Relaxed surfaces of AgRhTe4 (Cmcm)

Miller indices refer to the conventional cell with roughly a = 5.9 Å, b = 7.9 Å, c = 13.0 Å. A slab's termination, or an adsorbate's site, needn't be the most stable one. Unless it was free, the lattice is the bulk crystal's, which may come from another functional.

A (001) slab (2 Ag, 2 Rh and 8 Te atoms), relaxed in RPBE:
12
Lattice="5.0942 0 0 -1.514 4.864 0 0 0 24.3179" pbc="T T F"
Te -0.352 4.009 6.77
Te 2.435 1.958 7.061
Ag 4.245 0.625 8.677
Rh 0.896 3.09 8.892
Te -0.728 4.285 10.54
Te 2.357 2.015 10.786
Te 1.223 2.849 13.532
Te 4.308 0.579 13.778
Rh 2.684 1.774 15.426
Ag -0.665 4.239 15.641
Te 1.145 2.907 17.257
Te 3.932 0.855 17.547
